Relaxed point defects in SrSc2O4 (Fd-3m)

Each is one defect in a periodic cell, named by the atoms that it adds and removes. Nearby atoms may have rearranged, and its site needn't be the most stable one. Unless it was free, the lattice is the bulk crystal's, which may come from another functional.

One interstitial He atom (HeO32Sc16Sr8), relaxed in PBEsol with the lattice free:
57
Lattice="-9.2139 -0.0385 0.0386 0.0385 9.2139 -0.0385 0.0386 0.0385 -9.2139" pbc="T T T"
Sc -2.248 2.333 -9.208
Sc -6.836 6.92 -9.206
Sc -4.534 9.221 -9.201
O -2.449 0.207 -9.008
O -4.373 2.131 -9.008
O -7.014 4.803 -9.028
O -8.953 6.742 -9.028
Sr -3.39 5.765 -8.052
Sr -8.029 1.152 -8.013
O -4.377 0.204 -7.056
O -2.421 2.159 -7.09
O -8.924 4.831 -7.118
O -7.014 6.742 -7.089
Sc -2.267 0.031 -6.883
Sc -4.55 2.313 -6.882
Sc -6.83 4.619 -6.905
Sc -9.137 6.925 -6.905
O -6.675 2.495 -6.706
O -4.724 4.423 -6.709
O -2.046 7.118 -6.744
O -0.119 9.07 -6.747
Sr -1.018 3.563 -5.849
Sr -5.681 8.075 -5.76
O -4.758 2.467 -4.753
O -6.675 4.42 -4.782
O -0.122 7.119 -4.82
O -2.075 9.036 -4.792
Sc 0.016 0.029 -4.6
Sc -6.875 2.293 -4.581
He -2.267 2.313 -4.599
Sc -4.551 4.595 -4.599
Sc -2.249 6.92 -4.62
O -7.072 0.169 -4.379
O -8.989 2.122 -4.408
O -2.421 4.804 -4.446
O -4.373 6.722 -4.417
Sr -3.516 1.063 -3.35
Sr -8.029 5.727 -3.439
O -9.024 0.165 -2.452
O -7.073 2.092 -2.455
O -4.377 4.77 -2.49
O -2.449 6.721 -2.493
Sc 0.017 2.313 -2.315
Sc -2.267 4.597 -2.316
Sc -4.573 6.877 -2.294
Sc -6.879 9.183 -2.294
O -2.114 2.466 -2.108
O -0.158 4.422 -2.143
O -6.696 7.06 -2.11
O -4.786 8.97 -2.081
Sr -1.106 8.075 -1.186
Sr -5.719 3.435 -1.147
O -0.161 2.495 -0.191
O -2.085 4.419 -0.191
O -4.757 7.06 -0.171
O -6.696 8.999 -0.171
Sc -9.175 4.58 0.003
